Relaxed structures: Ba3SiO

In Ba3SiO, one O atom in 6 was replaced by H or P. All runs used one cell of 30 atoms, in which the atoms and the lattice relaxed.

Ba3SiO (Imma), relaxed in r2SCAN+D3(BJ) (our DFT code):
{"group": "Imma", "cell": {"a": 7.521, "b": 10.711, "c": 7.543}, "sites": [["Ba", "4e", 0, 0.25, 0.9208], ["Ba", "8g", 0.25, 0.041, 0.25], ["O", "4a", 0, 0, 0], ["Si", "4e", 0, 0.25, 0.4889]]}

Ba3SiO (Imma), relaxed in AM05 (SIESTA):
{"group": "Imma", "cell": {"a": 7.519, "b": 10.694, "c": 7.533}, "sites": [["Ba", "4e", 0, 0.25, 0.9202], ["Ba", "8g", 0.25, 0.0412, 0.25], ["O", "4a", 0, 0, 0], ["Si", "4e", 0, 0.25, 0.4871]]}

H substituting for O in Ba3SiO (Imma), 1 in 6, relaxed in r2SCAN (our DFT code):
{"group": "C2/m", "cell": {"a": 13.206, "b": 22.776, "c": 7.579, "beta": 124.95}, "sites": [["Ba", "4i", 0.2372, 0.5, 0.6538], ["Ba", "8j", 0.0416, 0.0865, 0.783], ["Ba", "8j", 0.0428, 0.2508, 0.792], ["Ba", "8j", 0.0459, 0.4161, 0.7992], ["Ba", "8j", 0.2478, 0.3319, 0.3313], ["H", "2a", 0, 0, 0], ["O", "2d", 0, 0.5, 0.5], ["O", "4g", 0, 0.3333, 0], ["O", "4h", 0, 0.166, 0.5], ["Si", "4i", 0.2461, 0, 0.7593], ["Si", "8j", 0.2477, 0.166, 0.2333]]}

H substituting for O in Ba3SiO (Imma), 1 in 6, relaxed in PBEsol (our DFT code):
{"group": "C2/m", "cell": {"a": 12.992, "b": 22.435, "c": 7.468, "beta": 125.01}, "sites": [["Ba", "4i", 0.2385, 0.5, 0.655], ["Ba", "8j", 0.0411, 0.0861, 0.7835], ["Ba", "8j", 0.043, 0.2507, 0.7921], ["Ba", "8j", 0.046, 0.4161, 0.799], ["Ba", "8j", 0.248, 0.332, 0.3321], ["H", "2a", 0, 0, 0], ["O", "2d", 0, 0.5, 0.5], ["O", "4g", 0, 0.3332, 0], ["O", "4h", 0, 0.1658, 0.5], ["Si", "4i", 0.2458, 0, 0.7594], ["Si", "8j", 0.2476, 0.166, 0.2325]]}

H substituting for O in Ba3SiO (Imma), 1 in 6, relaxed in r2SCAN+D3(BJ) (our DFT code):
{"group": "C2/m", "cell": {"a": 13.122, "b": 22.642, "c": 7.544, "beta": 125.01}, "sites": [["Ba", "4i", 0.2382, 0.5, 0.6558], ["Ba", "8j", 0.0406, 0.0862, 0.7827], ["Ba", "8j", 0.0422, 0.2508, 0.7913], ["Ba", "8j", 0.0452, 0.4161, 0.7983], ["Ba", "8j", 0.248, 0.332, 0.3306], ["H", "2a", 0, 0, 0], ["O", "2d", 0, 0.5, 0.5], ["O", "4g", 0, 0.3332, 0], ["O", "4h", 0, 0.1659, 0.5], ["Si", "4i", 0.246, 0, 0.7582], ["Si", "8j", 0.2475, 0.1659, 0.2339]]}

H substituting for O in Ba3SiO (Imma), 1 in 6, relaxed in HSE06 (our DFT code):
{"group": "C2/m", "cell": {"a": 13.192, "b": 22.757, "c": 7.556, "beta": 124.89}, "sites": [["Ba", "4i", 0.2368, 0.5, 0.6534], ["Ba", "8j", 0.0421, 0.0867, 0.7833], ["Ba", "8j", 0.043, 0.2508, 0.7923], ["Ba", "8j", 0.0461, 0.416, 0.7994], ["Ba", "8j", 0.2477, 0.332, 0.3316], ["H", "2a", 0, 0, 0], ["O", "2d", 0, 0.5, 0.5], ["O", "4g", 0, 0.3333, 0], ["O", "4h", 0, 0.1658, 0.5], ["Si", "4i", 0.2465, 0, 0.7597], ["Si", "8j", 0.2479, 0.1661, 0.2334]]}

H substituting for O in Ba3SiO (Imma), 1 in 6, relaxed in AM05 (SIESTA):
{"group": "C2/m", "cell": {"a": 13.102, "b": 22.629, "c": 7.538, "beta": 125.05}, "sites": [["Ba", "4i", 0.2384, 0.5, 0.6554], ["Ba", "8j", 0.0414, 0.0861, 0.7835], ["Ba", "8j", 0.0427, 0.2507, 0.792], ["Ba", "8j", 0.0456, 0.4161, 0.7986], ["Ba", "8j", 0.2481, 0.332, 0.3318], ["H", "2a", 0, 0, 0], ["O", "2d", 0, 0.5, 0.5], ["O", "4g", 0, 0.3332, 0], ["O", "4h", 0, 0.1659, 0.5], ["Si", "4i", 0.2461, 0, 0.7601], ["Si", "8j", 0.2477, 0.166, 0.2322]]}

P substituting for O in Ba3SiO (Imma), 1 in 6, relaxed in r2SCAN (our DFT code):
{"group": "C2/m", "cell": {"a": 13.409, "b": 23.07, "c": 7.654, "beta": 124.3}, "sites": [["Ba", "4i", 0.2364, 0.5, 0.8355], ["Ba", "8j", 0.0387, 0.4162, 0.2881], ["Ba", "8j", 0.04, 0.2513, 0.2908], ["Ba", "8j", 0.0662, 0.0896, 0.3301], ["Ba", "8j", 0.2485, 0.3303, 0.1642], ["O", "2d", 0, 0.5, 0.5], ["O", "4g", 0, 0.3332, 0], ["O", "4h", 0, 0.1712, 0.5], ["P", "2a", 0, 0, 0], ["Si", "4i", 0.233, 0.5, 0.2559], ["Si", "8j", 0.2394, 0.3278, 0.7283]]}

P substituting for O in Ba3SiO (Imma), 1 in 6, relaxed in PBEsol (our DFT code):
{"group": "C2/m", "cell": {"a": 13.2, "b": 22.73, "c": 7.547, "beta": 124.36}, "sites": [["Ba", "4i", 0.2361, 0.5, 0.8373], ["Ba", "8j", 0.0384, 0.4161, 0.2881], ["Ba", "8j", 0.0402, 0.2513, 0.2904], ["Ba", "8j", 0.0676, 0.0898, 0.3315], ["Ba", "8j", 0.2488, 0.3303, 0.1638], ["O", "2d", 0, 0.5, 0.5], ["O", "4g", 0, 0.3333, 0], ["O", "4h", 0, 0.1714, 0.5], ["P", "2a", 0, 0, 0], ["Si", "4i", 0.2327, 0.5, 0.2569], ["Si", "8j", 0.239, 0.3278, 0.7273]]}

P substituting for O in Ba3SiO (Imma), 1 in 6, relaxed in r2SCAN+D3(BJ) (our DFT code):
{"group": "C2/m", "cell": {"a": 13.331, "b": 22.937, "c": 7.624, "beta": 124.4}, "sites": [["Ba", "4i", 0.2362, 0.5, 0.8357], ["Ba", "8j", 0.0385, 0.4162, 0.2881], ["Ba", "8j", 0.0398, 0.2513, 0.2901], ["Ba", "8j", 0.066, 0.0896, 0.33], ["Ba", "8j", 0.2488, 0.3305, 0.1648], ["O", "2d", 0, 0.5, 0.5], ["O", "4g", 0, 0.3333, 0], ["O", "4h", 0, 0.1714, 0.5], ["P", "2a", 0, 0, 0], ["Si", "4i", 0.2334, 0.5, 0.2558], ["Si", "8j", 0.2396, 0.328, 0.7293]]}

P substituting for O in Ba3SiO (Imma), 1 in 6, relaxed in HSE06 (our DFT code):
{"group": "C2/m", "cell": {"a": 13.38, "b": 23.053, "c": 7.639, "beta": 124.22}, "sites": [["Ba", "4i", 0.2365, 0.5, 0.8352], ["Ba", "8j", 0.0395, 0.4162, 0.2887], ["Ba", "8j", 0.041, 0.2513, 0.2925], ["Ba", "8j", 0.0664, 0.0897, 0.3292], ["Ba", "8j", 0.2481, 0.3302, 0.1627], ["O", "2d", 0, 0.5, 0.5], ["O", "4g", 0, 0.3331, 0], ["O", "4h", 0, 0.171, 0.5], ["P", "2a", 0, 0, 0], ["Si", "4i", 0.2332, 0.5, 0.2565], ["Si", "8j", 0.2393, 0.328, 0.728]]}

P substituting for O in Ba3SiO (Imma), 1 in 6, relaxed in AM05 (SIESTA):
{"group": "C2/m", "cell": {"a": 13.3, "b": 22.952, "c": 7.614, "beta": 124.47}, "sites": [["Ba", "4i", 0.2364, 0.5, 0.837], ["Ba", "8j", 0.0396, 0.4161, 0.2891], ["Ba", "8j", 0.04, 0.2512, 0.2904], ["Ba", "8j", 0.0657, 0.0895, 0.3293], ["Ba", "8j", 0.2488, 0.3302, 0.1642], ["O", "2d", 0, 0.5, 0.5], ["O", "4g", 0, 0.3333, 0], ["O", "4h", 0, 0.1713, 0.5], ["P", "2a", 0, 0, 0], ["Si", "4i", 0.2343, 0.5, 0.2591], ["Si", "8j", 0.2403, 0.3278, 0.7276]]}
